Relaxed structures from a DFT study of these cases:
- atomic Cl on the Cu(111) surface; 2.0 Cl atoms/nm²
- subsurface interstitial Cl under the Cu(111) surface; 2.0 Cl atoms/nm²
- inward diffusion of Cl at the Cu(111) surface; 2.0 Cl atoms/nm²
- outward diffusion of Cl at the Cu(111) surface; 2.0 Cl atoms/nm²
- the transition state for diffusion of Cl into the Cu(111) surface; 2.0 Cl atoms/nm²

They can include metastable forms, forms that only their symmetry keeps from distorting, and reference structures, such as a clean host or a free molecule. Many lattices were held, and may come from another functional. Learned potentials proposed many of the starting structures, and made any amorphous part.

A slab (1 Cl and 54 Cu atoms), relaxed in rev-vdW-DF2 with the first 18 atoms held:
55
Lattice="7.6515 0 0 -3.8258 6.6264 0 0 0 23.9" pbc="T T F"
Cu 0 0 5.5
Cu 2.55 0 5.5
Cu 5.101 0 5.5
Cu -1.275 2.209 5.5
Cu 1.275 2.209 5.5
Cu 3.826 2.209 5.5
Cu -2.55 4.418 5.5
Cu 0 4.418 5.5
Cu 2.55 4.418 5.5
Cu 0 1.472 7.583
Cu 2.551 1.472 7.583
Cu 5.101 1.472 7.583
Cu -1.275 3.681 7.583
Cu 1.275 3.681 7.583
Cu 3.826 3.681 7.583
Cu -2.551 5.89 7.583
Cu 0 5.89 7.583
Cu 2.55 5.89 7.583
Cu 1.277 0.735 9.667
Cu 3.824 0.735 9.667
Cu 6.376 0.733 9.669
Cu 0.002 2.946 9.669
Cu 2.551 2.949 9.673
Cu 5.098 2.946 9.669
Cu -1.275 5.154 9.667
Cu 1.278 5.151 9.673
Cu 3.822 5.151 9.674
Cu -1.275 6.625 11.749
Cu -0.001 0 11.753
Cu 5.101 0 11.753
Cu 1.274 2.208 11.753
Cu 3.828 2.207 11.753
Cu 6.376 2.208 11.754
Cu -0.001 4.414 11.754
Cu 2.55 4.416 11.793
Cu 5.102 4.414 11.753
Cu 2.551 1.475 13.826
Cu -2.554 5.885 13.826
Cu 0.004 5.886 13.826
Cu -0.009 1.476 13.859
Cu 5.11 1.476 13.859
Cu -1.275 3.668 13.859
Cu 1.253 3.666 13.859
Cu 3.847 3.666 13.858
Cu 2.55 5.912 13.858
Cu 1.295 0.723 15.871
Cu 3.804 0.723 15.871
Cu 2.55 2.941 15.89
Cu -1.276 5.176 15.871
Cu 1.273 5.152 15.891
Cu 3.827 5.152 15.891
Cu 6.376 0.686 15.953
Cu 0.04 2.967 15.954
Cu 5.06 2.967 15.953
Cl 6.375 2.206 17.793

A slab (1 Cl and 54 Cu atoms), relaxed in rev-vdW-DF2 with the first 18 atoms held:
55
Lattice="7.6515 0 0 -3.8258 6.6264 0 0 0 23.9" pbc="T T F"
Cu 0 0 5.5
Cu 2.55 0 5.5
Cu 5.101 0 5.5
Cu -1.275 2.209 5.5
Cu 1.275 2.209 5.5
Cu 3.826 2.209 5.5
Cu -2.55 4.418 5.5
Cu 0 4.418 5.5
Cu 2.55 4.418 5.5
Cu 0 1.472 7.583
Cu 2.551 1.472 7.583
Cu 5.101 1.472 7.583
Cu -1.275 3.681 7.583
Cu 1.275 3.681 7.583
Cu 3.826 3.681 7.583
Cu -2.551 5.89 7.583
Cu 0 5.89 7.583
Cu 2.55 5.89 7.583
Cu 1.276 0.734 9.673
Cu 3.827 0.736 9.664
Cu 6.376 0.736 9.665
Cu -0.001 2.944 9.668
Cu 2.553 2.943 9.667
Cu 5.102 2.944 9.664
Cu -1.276 5.154 9.673
Cu 1.275 5.155 9.668
Cu 3.828 5.154 9.673
Cu -1.273 2.208 11.749
Cu 3.827 2.208 11.748
Cu 1.276 6.625 11.749
Cu 2.56 0.002 11.76
Cu 7.647 0.002 11.76
Cu 1.277 2.211 11.753
Cu 0.004 4.415 11.753
Cu 2.549 4.414 11.753
Cu 5.103 4.408 11.76
Cu 0.005 1.487 13.847
Cu 2.552 1.487 13.848
Cu 5.103 1.471 13.817
Cu -1.257 3.672 13.848
Cu 3.814 3.672 13.848
Cu -2.547 5.888 13.81
Cu 0.017 5.878 13.848
Cu 2.54 5.879 13.847
Cu 1.278 3.679 13.869
Cu 1.278 0.71 15.868
Cu 3.833 0.737 15.881
Cu 6.374 0.737 15.881
Cu -0.031 2.923 15.948
Cu 2.587 2.923 15.947
Cu 5.104 2.937 15.881
Cu -1.294 5.164 15.868
Cu 1.278 5.191 15.948
Cu 3.849 5.164 15.868
Cl 1.279 3.679 17.797

A slab (1 Cl and 54 Cu atoms), relaxed in rev-vdW-DF2 with the first 18 atoms held:
55
Lattice="7.6515 0 0 -3.8258 6.6264 0 0 0 23.9" pbc="T T F"
Cu 0 0 5.5
Cu 2.55 0 5.5
Cu 5.101 0 5.5
Cu -1.275 2.209 5.5
Cu 1.275 2.209 5.5
Cu 3.826 2.209 5.5
Cu -2.55 4.418 5.5
Cu 0 4.418 5.5
Cu 2.55 4.418 5.5
Cu 0 1.472 7.583
Cu 2.551 1.472 7.583
Cu 5.101 1.472 7.583
Cu -1.275 3.681 7.583
Cu 1.275 3.681 7.583
Cu 3.826 3.681 7.583
Cu -2.551 5.89 7.583
Cu 0 5.89 7.583
Cu 2.55 5.89 7.583
Cu 5.103 2.933 9.639
Cu 1.277 0.733 9.692
Cu 3.832 0.724 9.681
Cu 6.373 0.725 9.681
Cu 2.553 2.95 9.661
Cu 0.001 2.951 9.662
Cu -1.259 5.173 9.651
Cu 1.276 5.164 9.671
Cu 3.813 5.173 9.65
Cu -2.548 4.457 11.589
Cu -1.264 2.192 11.708
Cu 1.279 2.227 11.729
Cu 3.821 2.191 11.708
Cu -0.014 4.438 11.745
Cu 2.571 4.439 11.743
Cu -3.823 6.624 11.833
Cu -1.271 6.623 11.833
Cu 1.278 6.597 11.836
Cu 1.281 3.766 13.703
Cu -0.002 1.562 13.802
Cu 2.562 1.562 13.802
Cl 5.101 3.848 13.804
Cu 5.107 1.426 13.852
Cu -0.004 5.937 14.059
Cu 2.564 5.936 14.06
Cu -2.547 6.153 14.163
Cu 3.202 3.549 15.125
Cu -0.645 3.551 15.118
Cu 3.829 1.142 15.992
Cu 6.389 1.142 15.991
Cu 1.285 1.25 16.012
Cu 1.279 4.988 16.027
Cu -1.269 5.595 16.323
Cu 3.831 5.596 16.324
Cu 5.109 3.265 16.783
Cu 0.041 3.058 17.263
Cu 2.531 3.057 17.272

A slab (1 Cl and 54 Cu atoms), relaxed in rev-vdW-DF2 with the first 18 atoms held:
55
Lattice="7.6515 0 0 -3.8258 6.6264 0 0 0 23.9" pbc="T T F"
Cu 0 0 5.5
Cu 2.55 0 5.5
Cu 5.101 0 5.5
Cu -1.275 2.209 5.5
Cu 1.275 2.209 5.5
Cu 3.826 2.209 5.5
Cu -2.55 4.418 5.5
Cu 0 4.418 5.5
Cu 2.55 4.418 5.5
Cu 0 1.472 7.583
Cu 2.551 1.472 7.583
Cu 5.101 1.472 7.583
Cu -1.275 3.681 7.583
Cu 1.275 3.681 7.583
Cu 3.826 3.681 7.583
Cu -2.551 5.89 7.583
Cu 0 5.89 7.583
Cu 2.55 5.89 7.583
Cu 1.278 0.738 9.664
Cu 3.826 0.737 9.667
Cu 6.373 0.738 9.664
Cu 0 2.95 9.667
Cu 2.56 2.952 9.659
Cu 5.091 2.952 9.659
Cu 3.826 5.143 9.663
Cu -1.271 5.154 9.673
Cu 1.271 5.154 9.673
Cu 1.294 2.224 11.707
Cu 6.357 2.224 11.707
Cu 3.826 6.603 11.698
Cu 2.555 0.001 11.754
Cu 5.097 0.001 11.754
Cu 3.826 2.213 11.762
Cu -2.547 4.414 11.766
Cu 0 4.418 11.775
Cu 2.547 4.414 11.766
Cu 2.589 1.483 13.842
Cu 5.062 1.483 13.842
Cu -2.518 5.849 13.846
Cu 2.517 5.85 13.846
Cu -1.283 3.709 13.876
Cu 1.283 3.709 13.876
Cu 3.826 3.694 13.876
Cu 0 5.895 13.875
Cl 0.001 1.4 14.077
Cu 3.825 0.76 15.921
Cu 2.549 2.967 15.939
Cu 5.102 2.967 15.939
Cu 3.826 5.165 15.945
Cu 1.41 0.743 16.05
Cu 6.241 0.743 16.048
Cu -1.273 5.147 15.953
Cu 1.272 5.147 15.953
Cu 0 2.996 16.183
Cu -0.002 0.086 17.805

A slab (1 Cl and 54 Cu atoms), relaxed in rev-vdW-DF2 with the first 18 atoms held:
55
Lattice="7.6515 0 0 -3.8258 6.6264 0 0 0 23.9" pbc="T T F"
Cu 0 0 5.5
Cu 2.55 0 5.5
Cu 5.101 0 5.5
Cu -1.275 2.209 5.5
Cu 1.275 2.209 5.5
Cu 3.826 2.209 5.5
Cu -2.55 4.418 5.5
Cu 0 4.418 5.5
Cu 2.55 4.418 5.5
Cu 0 1.472 7.583
Cu 2.551 1.472 7.583
Cu 5.101 1.472 7.583
Cu -1.275 3.681 7.583
Cu 1.275 3.681 7.583
Cu 3.826 3.681 7.583
Cu -2.551 5.89 7.583
Cu 0 5.89 7.583
Cu 2.55 5.89 7.583
Cu 1.278 0.738 9.668
Cu 3.826 0.741 9.671
Cu 6.373 0.738 9.667
Cu 0 2.947 9.665
Cu 2.554 2.943 9.671
Cu 5.097 2.943 9.671
Cu -1.274 5.153 9.664
Cu 1.273 5.153 9.665
Cu 3.825 5.151 9.668
Cu 2.548 0.001 11.749
Cu 1.273 2.208 11.75
Cu 6.376 2.208 11.75
Cu -0.002 4.418 11.746
Cu 5.099 4.419 11.749
Cu -0.001 0.001 11.751
Cu 5.101 0.001 11.75
Cu 3.825 2.209 11.788
Cu 2.55 4.42 11.75
Cu -1.282 3.68 13.822
Cu 1.276 3.681 13.821
Cu -0.002 5.896 13.821
Cu -0.002 1.465 13.856
Cu 2.527 1.462 13.852
Cu 5.12 1.462 13.855
Cu 3.823 3.707 13.853
Cu -2.56 5.896 13.854
Cu 2.557 5.896 13.856
Cu 3.819 0.737 15.887
Cu 1.31 0.761 15.945
Cu 6.33 0.763 15.949
Cu 2.545 2.948 15.885
Cu 5.097 2.95 15.887
Cu -0.004 2.973 15.867
Cu -1.259 5.144 15.868
Cu 1.249 5.144 15.866
Cu 3.822 5.111 15.945
Cl 7.643 0.005 17.785

A slab (1 Cl and 54 Cu atoms), relaxed in rev-vdW-DF2 with the first 18 atoms held:
55
Lattice="7.6515 0 0 -3.8258 6.6264 0 0 0 23.9" pbc="T T F"
Cu 0 0 5.5
Cu 2.55 0 5.5
Cu 5.101 0 5.5
Cu -1.275 2.209 5.5
Cu 1.275 2.209 5.5
Cu 3.826 2.209 5.5
Cu -2.55 4.418 5.5
Cu 0 4.418 5.5
Cu 2.55 4.418 5.5
Cu 0 1.472 7.583
Cu 2.551 1.472 7.583
Cu 5.101 1.472 7.583
Cu -1.275 3.681 7.583
Cu 1.275 3.681 7.583
Cu 3.826 3.681 7.583
Cu -2.551 5.89 7.583
Cu 0 5.89 7.583
Cu 2.55 5.89 7.583
Cu 5.098 2.935 9.639
Cu -1.263 5.176 9.649
Cu 3.808 5.175 9.65
Cu 1.273 0.736 9.694
Cu 3.828 0.727 9.682
Cu 6.369 0.727 9.679
Cu -0.004 2.953 9.661
Cu 2.548 2.952 9.664
Cu 1.274 5.167 9.67
Cu -2.555 4.461 11.587
Cu 1.268 2.231 11.731
Cu 3.809 2.194 11.712
Cu 6.378 2.193 11.705
Cu -0.019 4.442 11.738
Cu 2.563 4.442 11.748
Cu 2.546 0.001 11.834
Cu 7.644 0.002 11.832
Cu 1.269 6.6 11.835
Cu 1.265 3.767 13.703
Cu -0.02 1.564 13.804
Cu 2.543 1.561 13.809
Cl 5.146 3.845 13.8
Cu 5.088 1.425 13.853
Cu -0.019 5.935 14.061
Cu 2.55 5.938 14.055
Cu -2.567 6.151 14.159
Cu 3.228 3.567 15.077
Cu -0.63 3.536 15.159
Cu 6.366 1.139 15.994
Cu 1.261 1.242 16.013
Cu 3.808 1.15 15.991
Cu 1.275 4.993 16.026
Cu -1.279 5.597 16.324
Cu 3.822 5.592 16.327
Cu 5.097 3.276 16.781
Cu 2.523 3.083 17.22
Cu 0.038 3.04 17.304

A slab (1 Cl and 54 Cu atoms), relaxed in rev-vdW-DF2 with the first 18 atoms held:
55
Lattice="7.6515 0 0 -3.8258 6.6264 0 0 0 23.9" pbc="T T F"
Cu 0 0 5.5
Cu 2.55 0 5.5
Cu 5.101 0 5.5
Cu -1.275 2.209 5.5
Cu 1.275 2.209 5.5
Cu 3.826 2.209 5.5
Cu -2.55 4.418 5.5
Cu 0 4.418 5.5
Cu 2.55 4.418 5.5
Cu 0 1.472 7.583
Cu 2.551 1.472 7.583
Cu 5.101 1.472 7.583
Cu -1.275 3.681 7.583
Cu 1.275 3.681 7.583
Cu 3.826 3.681 7.583
Cu -2.551 5.89 7.583
Cu 0 5.89 7.583
Cu 2.55 5.89 7.583
Cu 1.275 0.734 9.673
Cu 3.818 0.734 9.672
Cu 6.372 0.723 9.663
Cu -0.002 2.945 9.665
Cu 2.547 2.943 9.667
Cu 5.095 2.944 9.664
Cu -1.278 5.155 9.668
Cu 1.281 5.157 9.659
Cu 3.813 5.156 9.658
Cu 6.373 2.179 11.7
Cu 0.015 4.43 11.707
Cu 5.076 4.429 11.707
Cu 1.276 2.206 11.754
Cu 3.82 2.207 11.755
Cu 2.544 4.418 11.762
Cu -1.279 6.623 11.775
Cu 1.266 6.621 11.766
Cu 3.824 6.619 11.766
Cu 0.033 1.426 13.847
Cu 5.065 1.43 13.849
Cu 1.309 3.69 13.845
Cu 3.782 3.692 13.842
Cu 2.549 1.477 13.875
Cu -2.56 5.916 13.878
Cu 0.004 5.917 13.878
Cu 2.546 5.899 13.877
Cl -1.27 3.603 14.074
Cu 6.376 0.749 15.941
Cu 2.553 2.97 15.921
Cu 1.272 5.177 15.94
Cu 3.828 5.178 15.938
Cu 1.279 0.732 15.957
Cu 3.823 0.735 15.953
Cu 0.136 2.952 16.056
Cu 4.97 2.958 16.062
Cu -1.274 5.208 16.173
Cu -1.267 2.271 17.811

A slab (1 Cl and 54 Cu atoms), relaxed in rev-vdW-DF2 with the first 18 atoms held:
55
Lattice="7.6515 0 0 -3.8258 6.6264 0 0 0 23.9" pbc="T T F"
Cu 0 0 5.5
Cu 2.55 0 5.5
Cu 5.101 0 5.5
Cu -1.275 2.209 5.5
Cu 1.275 2.209 5.5
Cu 3.826 2.209 5.5
Cu -2.55 4.418 5.5
Cu 0 4.418 5.5
Cu 2.55 4.418 5.5
Cu 0 1.472 7.583
Cu 2.551 1.472 7.583
Cu 5.101 1.472 7.583
Cu -1.275 3.681 7.583
Cu 1.275 3.681 7.583
Cu 3.826 3.681 7.583
Cu -2.551 5.89 7.583
Cu 0 5.89 7.583
Cu 2.55 5.89 7.583
Cu 1.281 0.738 9.668
Cu 3.825 0.74 9.67
Cu 6.377 0.727 9.659
Cu 0.004 2.95 9.662
Cu 2.554 2.947 9.666
Cu 5.098 2.948 9.665
Cu -1.273 5.156 9.67
Cu 1.286 5.158 9.664
Cu 3.818 5.157 9.661
Cu 1.283 2.216 11.744
Cu 6.378 2.188 11.692
Cu 0.024 4.434 11.717
Cu 5.083 4.434 11.721
Cu 2.558 0.003 11.764
Cu 5.101 0.001 11.763
Cu 3.827 2.218 11.762
Cu 2.556 4.417 11.776
Cu -3.82 6.625 11.752
Cu 0.029 1.437 13.815
Cu 5.075 1.447 13.841
Cu 2.553 1.488 13.857
Cu 1.329 3.685 13.874
Cu 3.807 3.698 13.893
Cu -2.559 5.927 13.864
Cu 0.017 5.932 13.872
Cu 2.562 5.893 13.869
Cl -1.224 3.607 14.063
Cu 1.303 0.763 15.908
Cu 3.836 0.77 15.933
Cu 6.337 0.752 15.888
Cu 1.276 5.18 15.942
Cu 2.576 2.99 15.961
Cu 3.857 5.199 15.995
Cu -1.26 5.252 16.123
Cu 5.056 2.948 16.177
Cu 0.086 2.981 16.163
Cu -0.055 1.24 17.809
